Relaxed point defects in Y4C7 (P21/c)

Each is one defect in a periodic cell, named by the atoms that it adds and removes. Nearby atoms may have rearranged, and its site needn't be the most stable one. Unless it was free, the lattice is the bulk crystal's, which may come from another functional.

O in place of one C atom (C69OY40), relaxed in r2SCAN:
110
Lattice="-9.0584 0 6.2596 -9.5025 0 -6.2638 -19.005 -13.7101 -12.5276" pbc="T T T"
C -26.556 -12.307 -16.011
Y -28.356 -12.952 -14.165
Y -32.051 -12.944 -14.16
Y -24.669 -12.939 -14.164
C -28.275 -10.759 -12.999
C -24.562 -10.759 -12.991
C -20.811 -10.79 -12.992
C -19.946 -8.303 -12.857
C -24.048 -9.556 -12.814
C -20.317 -9.575 -12.809
C -33.908 -13.704 -12.547
C -30.149 -13.708 -12.534
Y -30.191 -11.474 -11.521
Y -26.481 -11.48 -11.511
Y -22.762 -11.483 -11.509
Y -19.043 -11.525 -11.51
Y -21.741 -7.601 -11.021
Y -18.035 -7.617 -11.023
C -29.093 -9.826 -9.866
C -25.376 -9.818 -9.864
C -21.654 -9.827 -9.868
C -17.962 -9.839 -9.882
C -20.737 -12.295 -9.761
C -31.883 -12.284 -9.715
C -28.157 -12.284 -9.671
C -24.459 -12.283 -9.705
C -32.286 -11.016 -9.676
C -28.579 -11.023 -9.671
C -24.867 -11.017 -9.678
C -21.135 -11.024 -9.704
C -17.447 -11.036 -9.694
C -19.823 -6.856 -9.403
C -16.114 -6.858 -9.402
C -14.271 -3.892 -8.939
Y -30.999 -9.069 -8.366
Y -27.295 -9.09 -8.385
Y -23.576 -9.083 -8.383
Y -19.87 -9.077 -8.375
Y -16.159 -9.082 -8.374
Y -30.093 -12.904 -7.974
Y -26.196 -12.931 -7.941
Y -21.613 -6.093 -7.764
Y -17.9 -6.094 -7.769
Y -14.19 -6.092 -7.77
Y -13.169 -2.23 -7.286
C -26.224 -10.791 -6.725
C -22.489 -10.757 -6.733
C -25.706 -9.587 -6.553
C -21.975 -9.555 -6.554
C -18.26 -9.557 -6.555
C -25.295 -8.326 -6.6
C -21.57 -8.293 -6.593
C -17.857 -8.293 -6.593
C -14.145 -8.291 -6.593
C -19.306 -4.153 -5.976
C -15.591 -4.155 -5.978
C -11.86 -4.123 -5.979
C -23.421 -5.419 -5.939
C -19.709 -5.417 -5.939
C -15.996 -5.417 -5.939
C -12.271 -5.384 -5.932
C -15.077 -2.953 -5.799
C -11.342 -2.919 -5.806
Y -24.397 -11.48 -5.246
Y -23.376 -7.618 -4.761
Y -19.666 -7.617 -4.763
Y -15.953 -7.617 -4.768
Y -11.37 -0.779 -4.591
Y -7.473 -0.806 -4.557
Y -21.407 -4.628 -4.157
Y -17.696 -4.633 -4.157
Y -6.567 -4.641 -4.165
Y -13.99 -4.627 -4.148
Y -10.271 -4.62 -4.147
C -23.295 -9.818 -3.592
C -21.452 -6.853 -3.129
C -17.743 -6.854 -3.129
C -14.032 -6.855 -3.134
C -12.699 -2.693 -2.853
C -8.987 -2.687 -2.861
C -5.279 -2.694 -2.856
C -9.409 -1.426 -2.861
C -20.119 -2.674 -2.838
C -16.431 -2.687 -2.828
C -16.829 -1.415 -2.771
C -13.107 -1.427 -2.827
C -5.683 -1.426 -2.817
C -19.604 -3.871 -2.65
C -15.912 -3.883 -2.663
C -12.19 -3.892 -2.668
C -8.472 -3.884 -2.666
Y -19.531 -6.093 -1.509
Y -15.824 -6.109 -1.51
Y -18.523 -2.185 -1.022
Y -14.804 -2.227 -1.023
Y -11.085 -2.23 -1.021
Y -7.375 -2.236 -1.011
C -7.417 -0.002 0.002
C -3.658 -0.006 0.015
O 0 0 0
C -17.619 -5.407 0.326
C -13.517 -4.154 0.282
C -17.249 -4.135 0.277
C -13.004 -2.951 0.459
C -9.291 -2.951 0.468
C -16.755 -2.92 0.46
Y -12.897 -0.771 1.633
Y -9.209 -0.759 1.633
Y -5.515 -0.766 1.629
C -11.01 -1.403 3.479

One Y vacancy (C70Y39), relaxed in r2SCAN:
109
Lattice="-9.0584 0 6.2596 -9.5025 0 -6.2638 -19.005 -13.7101 -12.5276" pbc="T T T"
C -26.425 -12.248 -15.805
Y -28.357 -12.91 -14.216
Y -24.643 -12.936 -14.155
Y -32.055 -12.929 -14.113
C -28.264 -10.761 -13.002
C -20.83 -10.734 -13.024
C -24.541 -10.752 -12.932
C -20.298 -9.575 -12.788
C -24.036 -9.545 -12.772
C -19.921 -8.282 -12.837
C -33.933 -13.66 -12.578
Y -30.191 -11.468 -11.502
Y -26.46 -11.49 -11.506
Y -22.66 -11.476 -11.509
Y -21.714 -7.667 -11.046
Y -18.073 -7.664 -11.007
Y -16.046 -4.668 -10.378
C -29.054 -9.821 -9.854
C -17.944 -9.849 -9.947
C -24.411 -12.301 -9.755
C -21.683 -9.84 -9.836
C -31.839 -12.279 -9.684
C -28.123 -12.28 -9.68
C -17.509 -11.065 -9.749
C -32.278 -11.027 -9.673
C -28.542 -11.018 -9.671
C -25.446 -9.88 -9.706
C -20.832 -12.317 -9.599
C -24.857 -11.057 -9.633
C -21.179 -11.053 -9.622
C -23.553 -6.866 -9.376
C -19.803 -6.877 -9.384
C -16.1 -6.881 -9.385
C -14.262 -3.889 -8.915
Y -16.181 -9.202 -8.375
Y -23.522 -9.091 -8.407
Y -19.853 -9.142 -8.422
Y -30.988 -9.092 -8.347
Y -27.307 -9.023 -8.31
Y -26.111 -12.972 -8.073
Y -30.007 -12.876 -7.924
Y -21.604 -6.124 -7.756
Y -17.892 -6.131 -7.765
Y -14.194 -6.119 -7.75
Y -13.125 -2.236 -7.269
C -22.519 -10.767 -6.683
C -25.341 -8.179 -6.657
C -21.571 -8.313 -6.579
C -17.826 -8.306 -6.561
C -21.988 -9.572 -6.529
C -18.253 -9.559 -6.55
C -14.118 -8.287 -6.542
C -25.29 -9.387 -6.295
C -9.565 -0.201 -6.275
C -27.59 -12.77 -6.195
C -19.306 -4.165 -5.978
C -15.589 -4.18 -5.967
C -11.87 -4.169 -5.956
C -23.407 -5.421 -5.914
C -19.708 -5.429 -5.94
C -16.001 -5.441 -5.922
C -12.298 -5.424 -5.933
C -15.064 -2.981 -5.799
C -11.347 -2.97 -5.776
Y -24.544 -11.405 -5.174
Y -19.657 -7.637 -4.754
Y -23.358 -7.634 -4.718
Y -15.946 -7.644 -4.743
Y -7.479 -0.74 -4.555
Y -11.365 -0.757 -4.539
Y -21.419 -4.656 -4.159
Y -17.709 -4.654 -4.168
Y -13.962 -4.634 -4.159
Y -10.264 -4.643 -4.12
C -23.286 -9.826 -3.571
C -21.458 -6.857 -3.125
C -17.757 -6.892 -3.124
C -20.128 -2.694 -2.855
C -9.4 -1.429 -2.85
C -16.425 -2.661 -2.847
C -12.698 -2.72 -2.825
C -8.979 -2.691 -2.848
C -5.264 -2.689 -2.836
C -13.109 -1.457 -2.8
C -16.81 -1.396 -2.77
C -5.676 -1.424 -2.821
C -19.624 -3.906 -2.677
C -15.929 -3.864 -2.679
C -8.47 -3.89 -2.652
C -12.184 -3.92 -2.647
Y -19.569 -6.13 -1.494
Y -15.809 -6.001 -1.531
Y -18.496 -2.44 -1.039
Y -14.804 -2.202 -1.008
Y -11.079 -2.226 -1.007
Y -7.356 -2.238 -1.005
C -11.129 -0.008 0.039
C -7.379 -0.025 0.036
C -3.611 -0.021 0.037
C -17.647 -5.382 0.294
C -17.192 -4.136 0.326
C -13.523 -4.149 0.293
C -9.283 -2.967 0.468
C -16.687 -2.928 0.511
C -13.012 -2.944 0.469
Y -9.209 -0.751 1.607
Y -5.478 -0.766 1.597
Y -12.878 -0.76 1.652
C -11.01 -1.429 3.461

Sr in place of one Y atom (C140SrY79, charge -1), relaxed in r2SCAN:
220
Lattice="7.8684 0 12.525 5.3462 -13.7101 -6.2604 5.3462 13.7101 -6.2604" pbc="T T T"
C 8.852 1.436 -9.822
C 8.513 2.709 -9.714
C 10.709 -1.557 -9.225
C 8.008 -3.895 -8.908
Y 9.818 4.646 -8.359
Sr 10.83 0.857 -8
Y 7.121 0.749 -7.87
Y 8.089 -6.092 -7.763
Y 8.081 7.624 -7.758
Y 9.103 -2.21 -7.258
C 7.214 2.964 -6.736
C 7.722 -9.543 -6.557
C 8.157 -8.29 -6.559
C 10.886 3.091 -6.6
C 8.133 5.43 -6.566
C 7.722 4.168 -6.548
C 11.454 4.266 -6.49
C 12.894 -0.051 -6.155
C 8.958 -0.037 -6.172
C 6.252 -5.434 -5.951
C 9.975 -5.413 -5.954
C 6.674 -4.176 -5.966
C 10.396 -4.155 -5.974
C 6.246 8.293 -5.955
C 6.684 9.545 -5.964
C 7.19 -2.976 -5.787
C 10.913 -2.954 -5.794
C 7.208 10.741 -5.786
Y 5.282 -11.463 -5.276
Y 5.279 2.241 -5.255
Y 8.983 2.213 -5.229
Y 12.717 2.217 -5.241
Y 6.32 -7.616 -4.751
Y 10.034 -7.611 -4.755
Y 6.318 6.104 -4.753
Y 10.036 6.082 -4.765
Y 7.26 -0.772 -4.611
Y 10.974 -0.756 -4.632
Y 14.682 -0.765 -4.621
Y 4.596 -4.612 -4.134
Y 8.309 -4.618 -4.14
Y 12.017 -4.618 -4.138
Y 4.604 9.139 -4.127
Y 8.31 9.089 -4.127
C 6.361 -9.846 -3.576
C 6.383 3.898 -3.608
C 10.087 3.889 -3.563
C 7.425 -12.258 -3.534
C 6.949 -11.027 -3.466
C 3.617 1.437 -3.445
C 7.322 1.441 -3.408
C 11.034 1.434 -3.44
C 14.767 1.445 -3.422
C 3.194 2.694 -3.426
C 6.895 2.696 -3.415
C 10.608 2.691 -3.4
C 14.331 2.697 -3.42
C 8.246 -6.851 -3.14
C 4.534 -6.841 -3.125
C 8.255 6.848 -3.127
C 4.523 6.852 -3.129
C 5.864 -2.683 -2.834
C 9.58 -2.694 -2.827
C 13.287 -2.695 -2.827
C 5.423 -1.434 -2.816
C 9.159 -1.438 -2.796
C 12.863 -1.44 -2.795
C 5.891 10.952 -2.85
C 2.676 -3.889 -2.658
C 6.395 -3.878 -2.662
C 10.101 -3.895 -2.655
C 13.811 -3.896 -2.656
C 10.113 9.823 -2.655
C 6.438 9.767 -2.63
Y 8.167 -9.088 -2.12
Y 4.47 4.629 -2.127
Y 8.177 4.613 -2.118
Y 11.895 4.622 -2.121
Y 1.791 0.757 -1.636
Y 5.505 0.757 -1.632
Y 9.218 0.762 -1.619
Y 12.929 0.759 -1.621
Y 16.64 0.758 -1.632
Y 6.459 -6.074 -1.499
Y 10.168 -6.096 -1.503
Y 6.462 7.614 -1.499
Y 10.165 7.611 -1.501
Y 3.778 -2.239 -1.006
Y 7.489 -2.236 -0.997
Y 11.196 -2.233 -1
Y 14.905 -2.235 -1.006
Y 7.501 11.476 -0.984
C 9.272 -10.746 -0.476
C 1.855 2.969 -0.487
C 5.587 2.96 -0.493
C 9.278 2.966 -0.458
C 12.985 2.971 -0.474
C 9.798 -9.549 -0.297
C 10.235 -8.297 -0.303
C 6.56 -8.198 -0.315
C 6.096 4.161 -0.297
C 9.8 4.164 -0.282
C 13.512 4.167 -0.291
C 6.523 5.416 -0.29
C 10.233 5.418 -0.3
C 13.943 5.422 -0.307
C 3.718 -0.004 -0.019
C 7.427 -0.003 0.01
C 11.136 0.004 0.009
C 14.83 -0.001 -0.015
C 4.616 -5.416 0.308
C 8.345 -5.41 0.311
C 12.045 -5.421 0.308
C 5.049 -4.163 0.297
C 8.77 -4.154 0.299
C 12.472 -4.165 0.296
C 8.34 8.276 0.321
C 12.049 8.29 0.312
C 8.768 9.532 0.295
C 5.572 -2.964 0.476
C 9.285 -2.954 0.483
C 12.991 -2.966 0.48
C 16.7 -2.974 0.466
C 9.296 10.727 0.472
Y 11.075 -11.472 1.006
Y 3.674 2.245 0.972
Y 7.365 2.242 1.011
Y 11.075 2.242 1.014
Y 14.783 2.238 1.008
Y 8.394 -7.611 1.494
Y 12.113 -7.612 1.504
Y 8.402 6.095 1.505
Y 12.116 6.098 1.508
Y 1.924 -0.759 1.61
Y 5.636 -0.758 1.629
Y 9.345 -0.754 1.635
Y 13.052 -0.757 1.63
Y 16.754 -0.76 1.617
Y 6.672 -4.618 2.127
Y 10.384 -4.619 2.128
Y 14.095 -4.618 2.128
Y 10.383 9.089 2.128
C 8.457 -9.817 2.652
C 12.178 -9.816 2.655
C 4.754 3.894 2.651
C 8.465 3.891 2.665
C 12.179 3.897 2.664
C 15.895 3.928 2.669
C 12.697 -11.015 2.836
C 5.707 1.441 2.827
C 9.411 1.437 2.827
C 13.11 1.436 2.821
C 5.273 2.694 2.834
C 8.985 2.692 2.844
C 12.694 2.695 2.843
C 6.612 -6.851 3.136
C 10.327 -6.85 3.136
C 14.031 -6.855 3.131
C 6.611 6.856 3.138
C 10.323 6.851 3.136
C 14.031 6.861 3.131
C 4.238 -2.692 3.428
C 7.946 -2.691 3.425
C 11.654 -2.692 3.427
C 15.358 -2.697 3.434
C 3.802 -1.438 3.439
C 7.518 -1.436 3.439
C 11.225 -1.437 3.439
C 14.933 -1.44 3.447
C 11.66 11.015 3.428
C 11.24 12.272 3.452
C 8.465 -3.891 3.607
C 12.176 -3.89 3.609
C 12.179 9.814 3.606
Y 10.254 -9.093 4.132
Y 13.971 -9.088 4.134
Y 6.545 4.615 4.135
Y 10.261 4.62 4.139
Y 13.978 4.627 4.14
Y 3.886 0.747 4.647
Y 7.583 0.759 4.639
Y 11.295 0.758 4.64
Y 8.528 -6.097 4.76
Y 12.24 -6.098 4.76
Y 8.531 7.612 4.76
Y 12.243 7.618 4.766
Y 5.86 -2.237 5.26
Y 9.565 -2.237 5.258
Y 13.269 -2.239 5.262
Y 13.277 11.471 5.256
C 11.354 -10.738 5.777
C 7.644 2.965 5.789
C 11.358 2.967 5.789
C 11.875 -9.541 5.964
C 12.31 -8.288 5.956
C 8.166 4.164 5.969
C 11.88 4.166 5.971
C 8.597 5.418 5.958
C 12.31 5.42 5.96
C 5.818 0.001 6.263
C 9.502 0 6.263
C 13.183 0.007 6.254
C 10.41 -5.416 6.567
C 7.13 -4.164 6.558
C 10.84 -4.162 6.558
C 10.406 8.282 6.569
C 10.835 9.536 6.552
C 7.649 -2.965 6.739
C 11.357 -2.962 6.74
Y 9.441 2.242 7.268
Y 10.481 -7.608 7.767
Y 10.486 6.105 7.77
Y 7.707 -0.755 7.885
Y 11.417 -0.754 7.888
Y 8.749 -4.614 8.389
C 10.543 3.893 8.92
C 7.777 1.439 9.082
C 10.022 -2.69 9.686
C 9.59 -1.437 9.698
C 7.868 0.007 12.503

One interstitial H atom (C42HY24), relaxed in r2SCAN with the lattice free:
67
Lattice="-0.0025 13.7066 -0.0226 -5.357 -13.7158 6.2844 5.7978 -13.7179 6.2789" pbc="T T T"
Y -0.047 2.227 1.016
Y 0.947 6.088 1.49
Y -0.779 -4.618 2.126
C 1.061 3.91 2.658
C -1.744 1.435 2.804
C 1.971 1.441 2.8
C -2.154 2.697 2.837
C 1.568 2.703 2.835
C 2.857 6.824 3.077
C -0.82 -6.852 3.155
C 0.53 -2.716 3.411
C 0.118 -1.455 3.448
C -2.691 -3.905 3.598
C 1.046 -3.919 3.587
H 3.003 -5.988 3.763
Y -0.877 4.61 4.142
Y 2.844 -9.127 4.193
Y 0.158 0.748 4.627
Y -3.562 0.76 4.626
Y 3.873 0.751 4.628
Y -2.604 -6.103 4.767
Y 1.009 -6.097 4.802
Y -1.591 -2.225 5.231
Y 2.131 -2.241 5.24
C -3.487 -10.75 5.812
C 0.243 -10.753 5.806
C 3.954 -10.746 5.812
C -2.972 -9.552 6
C 0.748 -9.553 5.989
C 4.477 -9.549 5.995
C -2.553 -8.292 5.982
C 1.149 -8.285 5.953
C 4.884 -8.285 5.954
C -1.638 -0.006 6.254
C 2.08 -0.012 6.253
C -4.038 -4.16 6.531
C -0.312 -4.173 6.546
C 3.414 -4.174 6.538
C -4.427 -5.429 6.593
C -0.723 -5.439 6.585
C 3.001 -5.436 6.562
C -3.514 -2.964 6.709
C 0.196 -2.974 6.727
C 3.931 -2.975 6.72
Y -1.688 -11.484 7.29
Y 2.033 -11.495 7.295
Y -0.634 -7.637 7.763
Y 3.053 -7.629 7.762
Y -3.432 -14.47 7.902
Y 0.287 -14.471 7.903
Y 4.005 -14.48 7.902
Y -2.408 -4.577 8.308
Y 1.309 -4.64 8.375
C -0.606 -9.811 8.945
C 3.127 -9.821 8.934
C 0.328 -12.272 9.083
C -0.088 -11.012 9.12
C 1.257 -20.575 9.427
C -1.126 -16.439 9.701
C 2.593 -16.421 9.693
C -1.525 -15.173 9.731
C 2.188 -15.158 9.726
C -0.619 -17.645 9.881
Y 1.213 -9.111 10.416
Y -0.399 -19.795 11.123
Y 0.484 -15.933 11.511
C 0.439 -13.722 12.535

One interstitial H atom (C70HY40, charge -1), relaxed in r2SCAN:
111
Lattice="-9.0584 0 6.2596 -9.5025 0 -6.2638 0 -13.7101 0" pbc="T T T"
Y -9.559 -11.465 -5.272
Y -8.531 -7.594 -4.746
Y -11.284 -0.751 -4.637
Y -7.577 -0.747 -4.636
Y -10.261 -4.615 -4.124
Y -6.556 -4.615 -4.122
C -12.167 -9.809 -3.629
C -8.449 -9.809 -3.626
C -11.234 -12.269 -3.456
C -7.523 -12.271 -3.452
C -11.652 -11.009 -3.443
C -7.941 -11.011 -3.437
C -10.333 -6.855 -3.149
C -14.03 -6.841 -3.132
C -6.596 -6.849 -3.13
C -12.709 -2.675 -2.845
C -8.985 -2.707 -2.821
C -5.272 -2.684 -2.827
C -13.122 -1.413 -2.827
C -9.409 -1.448 -2.822
C -5.696 -1.426 -2.819
C -12.2 -3.878 -2.66
C -8.47 -3.905 -2.623
C -4.756 -3.883 -2.642
Y -6.646 -9.083 -2.154
Y -14.097 -9.08 -2.144
Y -10.38 -9.077 -2.137
Y -9.363 -12.97 -1.641
Y -13.06 -12.943 -1.636
Y -5.645 -12.941 -1.635
Y -15.847 -6.091 -1.507
Y -12.13 -6.087 -1.516
Y -4.655 -6.099 -1.517
Y -8.384 -6.101 -1.423
Y -11.095 -2.253 -0.998
Y -14.803 -2.217 -1.022
Y -7.363 -2.223 -1.001
Y -3.647 -2.218 -0.997
C -9.306 -10.81 -0.496
C -16.694 -10.745 -0.485
C -12.983 -10.738 -0.496
C -5.566 -10.746 -0.494
C -1.843 -10.75 -0.502
C -8.769 -9.619 -0.36
C -8.348 -8.367 -0.429
C -16.171 -9.546 -0.296
C -12.47 -9.538 -0.31
C -5.045 -9.547 -0.313
C -1.343 -9.544 -0.301
C -15.744 -8.291 -0.3
C -12.044 -8.281 -0.315
C -4.625 -8.289 -0.327
C -0.93 -8.286 -0.301
C -14.848 -13.699 -0.005
C -11.156 -13.707 -0.008
C -7.429 -13.692 -0.007
C -3.707 -13.694 -0.005
C -10.373 -5.316 0.206
C -13.943 -5.405 0.323
C -6.347 -5.383 0.276
C -2.779 -5.408 0.326
C -17.226 -4.145 0.311
C -13.54 -4.143 0.303
C -9.837 -4.108 0.277
C -6.008 -4.106 0.271
C -2.367 -4.149 0.302
C -17.634 -5.406 0.351
C -16.712 -2.942 0.478
C -13.034 -2.937 0.482
C -9.268 -2.932 0.486
C -5.568 -2.884 0.491
C -1.85 -2.946 0.476
H -8.376 -6.446 0.923
Y -14.907 -11.465 0.992
Y -11.199 -11.477 0.999
Y -7.496 -11.469 0.997
Y -3.772 -11.46 0.989
Y -13.869 -7.6 1.484
Y -10.12 -7.576 1.452
Y -6.515 -7.576 1.468
Y -2.748 -7.601 1.5
Y -12.928 -0.751 1.621
Y -9.208 -0.758 1.63
Y -5.502 -0.731 1.634
Y -8.176 -4.674 2.064
Y -11.903 -4.599 2.116
Y -4.482 -4.624 2.122
C -13.776 -9.803 2.626
C -10.06 -9.782 2.617
C -6.387 -9.781 2.625
C -12.869 -12.272 2.818
C -9.163 -12.258 2.807
C -5.446 -12.239 2.815
C -13.277 -11.009 2.821
C -9.563 -10.99 2.813
C -5.872 -10.98 2.814
C -11.928 -6.84 3.107
C -8.196 -6.849 3.31
C -10.607 -2.694 3.418
C -6.924 -2.673 3.409
C -11.035 -1.436 3.438
C -7.316 -1.404 3.457
C -10.083 -3.892 3.589
C -6.423 -3.88 3.581
Y -11.985 -9.072 4.103
Y -8.297 -9.068 4.163
Y -10.984 -12.944 4.621
Y -7.272 -12.932 4.623
Y -10.005 -6.082 4.765
Y -8.992 -2.225 5.248
C -9.06 -13.701 6.255

One interstitial Na atom (C140NaY80, charge +1), relaxed in r2SCAN:
221
Lattice="7.8684 0 12.525 5.3462 -13.7101 -6.2604 5.3462 13.7101 -6.2604" pbc="T T T"
C 8.951 1.409 -9.733
C 8.541 2.673 -9.692
C 10.785 -1.437 -9.083
C 8.013 -3.89 -8.912
Y 9.82 4.624 -8.356
Y 7.14 0.768 -7.892
Y 10.854 0.757 -7.89
Y 8.075 -6.094 -7.747
Y 8.089 7.638 -7.718
Y 9.115 -2.238 -7.265
C 7.219 2.967 -6.692
C 10.915 2.966 -6.728
C 8.145 -8.291 -6.552
C 8.138 5.431 -6.551
C 7.718 -9.548 -6.542
C 7.748 4.163 -6.509
C 11.434 4.165 -6.54
C 9.053 -0.002 -6.268
C 12.766 -0.002 -6.265
C 6.674 -4.16 -5.961
C 10.382 -4.165 -5.964
C 6.239 8.291 -5.951
C 6.683 9.541 -5.959
C 6.253 -5.418 -5.938
C 9.953 -5.42 -5.944
C 7.19 -2.959 -5.779
C 10.905 -2.967 -5.785
C 7.214 10.735 -5.782
Y 5.295 -11.483 -5.258
Y 12.708 2.229 -5.255
Y 5.287 2.236 -5.237
Y 9.009 2.216 -5.238
Y 6.361 -7.605 -4.741
Y 10.023 -7.615 -4.747
Y 6.316 6.108 -4.711
Y 10.026 6.1 -4.746
Y 7.267 -0.757 -4.628
Y 10.973 -0.763 -4.636
Y 14.689 -0.757 -4.643
Y 4.61 -4.559 -4.125
Y 8.298 -4.608 -4.131
Y 11.989 -4.616 -4.127
Y 4.588 9.085 -4.114
Y 8.297 9.097 -4.123
C 6.376 -9.821 -3.592
C 6.378 3.891 -3.581
C 10.084 3.883 -3.597
C 7.328 -12.275 -3.443
C 6.899 -11.02 -3.419
C 3.621 1.442 -3.429
C 7.332 1.438 -3.428
C 11.042 1.432 -3.437
C 14.758 1.426 -3.442
C 3.186 2.695 -3.413
C 6.903 2.694 -3.407
C 10.616 2.69 -3.413
C 14.327 2.684 -3.428
C 8.223 -6.857 -3.127
C 11.93 -6.857 -3.116
C 4.531 -6.832 -3.124
C 4.52 6.858 -3.108
C 8.226 6.857 -3.118
C 11.923 6.86 -3.14
C 5.875 -2.682 -2.824
C 9.57 -2.69 -2.83
C 13.273 -2.698 -2.838
C 5.429 -1.434 -2.832
C 9.143 -1.435 -2.822
C 12.845 -1.447 -2.845
C 5.864 11.016 -2.835
C 2.656 -3.898 -2.651
C 6.397 -3.88 -2.634
C 10.085 -3.891 -2.644
C 13.781 -3.901 -2.643
C 6.382 9.818 -2.649
C 10.09 9.823 -2.649
Y 8.169 -9.098 -2.112
Y 4.456 4.611 -2.105
Y 8.175 4.615 -2.104
Y 11.872 4.646 -2.134
Y 12.921 0.72 -1.658
Y 16.67 0.722 -1.662
Y 1.799 0.755 -1.628
Y 5.509 0.761 -1.624
Y 9.217 0.76 -1.624
Y 6.462 -6.079 -1.479
Y 10.146 -6.097 -1.49
Y 6.439 7.617 -1.484
Y 10.135 7.626 -1.497
Y 11.199 -2.258 -1.001
Y 14.933 -2.31 -1.016
Y 3.779 -2.237 -1.009
Y 7.494 -2.238 -0.993
Y 7.482 11.471 -1.005
C 9.28 -10.748 -0.476
C 13.05 2.887 -0.464
C 1.859 2.962 -0.47
C 5.569 2.963 -0.466
C 9.296 2.961 -0.459
C 13.531 4.109 -0.452
C 13.853 5.396 -0.497
C 9.792 -9.547 -0.284
C 6.506 -8.286 -0.3
C 10.214 -8.29 -0.292
C 6.083 4.163 -0.279
C 9.8 4.165 -0.273
C 6.506 5.421 -0.29
C 10.201 5.431 -0.294
C 14.872 -0.083 -0.029
C 0.009 -0.019 -0.009
C 3.716 -0.004 -0.001
C 7.428 0 0.006
C 11.147 -0.019 0.002
C 4.607 -5.415 0.308
C 8.324 -5.415 0.316
C 12.02 -5.42 0.314
C 5.042 -4.161 0.298
C 8.758 -4.162 0.304
C 12.466 -4.173 0.303
C 8.305 8.298 0.313
C 12.008 8.309 0.324
C 8.743 9.549 0.298
C 5.567 -2.965 0.48
C 9.282 -2.965 0.486
C 12.998 -2.978 0.479
C 16.732 -2.991 0.479
C 9.275 10.745 0.475
Y 14.889 1.99 0.937
Y 11.071 -11.474 1.005
Y 3.652 2.235 1.008
Y 7.367 2.235 1.01
Y 11.101 2.214 1.009
Y 8.387 -7.611 1.507
Y 12.097 -7.612 1.514
Y 8.339 6.098 1.516
Y 11.905 6.199 1.541
Y 1.932 -0.762 1.627
Y 5.634 -0.757 1.631
Y 9.343 -0.756 1.634
Y 13.044 -0.8 1.631
Y 16.81 -0.817 1.639
Na 13.99 4.485 1.651
Y 6.66 -4.61 2.133
Y 10.371 -4.615 2.141
Y 14.082 -4.62 2.145
Y 10.34 9.14 2.149
C 8.46 -9.83 2.645
C 12.184 -9.825 2.651
C 4.736 3.888 2.662
C 8.441 3.892 2.669
C 12.092 3.889 2.749
C 15.917 3.885 2.696
C 12.698 -11.025 2.837
C 5.696 1.438 2.825
C 9.412 1.445 2.82
C 13.132 1.458 2.798
C 5.262 2.692 2.84
C 8.976 2.698 2.84
C 12.674 2.704 2.873
C 10.316 -6.849 3.134
C 14.009 6.801 3.129
C 10.271 6.876 3.147
C 14.02 -6.85 3.155
C 4.228 -2.687 3.426
C 7.94 -2.687 3.428
C 11.652 -2.684 3.434
C 15.361 -2.691 3.431
C 3.799 -1.433 3.435
C 7.515 -1.43 3.44
C 11.231 -1.425 3.445
C 14.935 -1.434 3.442
C 11.666 11.007 3.424
C 11.225 12.255 3.416
C 8.455 -3.887 3.613
C 12.167 -3.884 3.619
C 12.171 9.804 3.62
Y 10.261 -9.094 4.12
Y 13.958 -9.099 4.157
Y 6.52 4.606 4.151
Y 10.202 4.618 4.177
Y 13.913 4.644 4.341
Y 3.868 0.76 4.628
Y 7.582 0.763 4.629
Y 11.297 0.771 4.636
Y 8.516 -6.1 4.768
Y 12.237 -6.097 4.767
Y 8.488 7.618 4.78
Y 12.213 7.633 4.791
Y 5.854 -2.237 5.254
Y 9.565 -2.228 5.254
Y 13.276 -2.223 5.261
Y 13.299 11.454 5.254
C 11.367 -10.764 5.781
C 7.648 2.968 5.788
C 11.359 2.978 5.811
C 11.868 -9.559 5.976
C 12.295 -8.3 5.973
C 8.15 4.172 5.986
C 11.848 4.183 6.017
C 8.571 5.43 5.985
C 12.273 5.443 6.019
C 5.792 0 6.257
C 9.505 0.008 6.26
C 13.211 0.016 6.26
C 10.43 -5.401 6.594
C 7.114 -4.154 6.567
C 10.845 -4.141 6.57
C 10.381 8.288 6.573
C 10.845 9.528 6.569
C 7.654 -2.967 6.742
C 11.361 -2.943 6.744
Y 9.432 2.243 7.279
Y 10.457 6.098 7.794
Y 10.686 -7.489 7.85
Y 7.716 -0.756 7.879
Y 11.418 -0.741 7.89
Y 8.733 -4.645 8.395
C 10.528 3.892 8.937
C 7.78 1.428 9.086
C 10.017 -2.694 9.683
C 9.596 -1.437 9.694
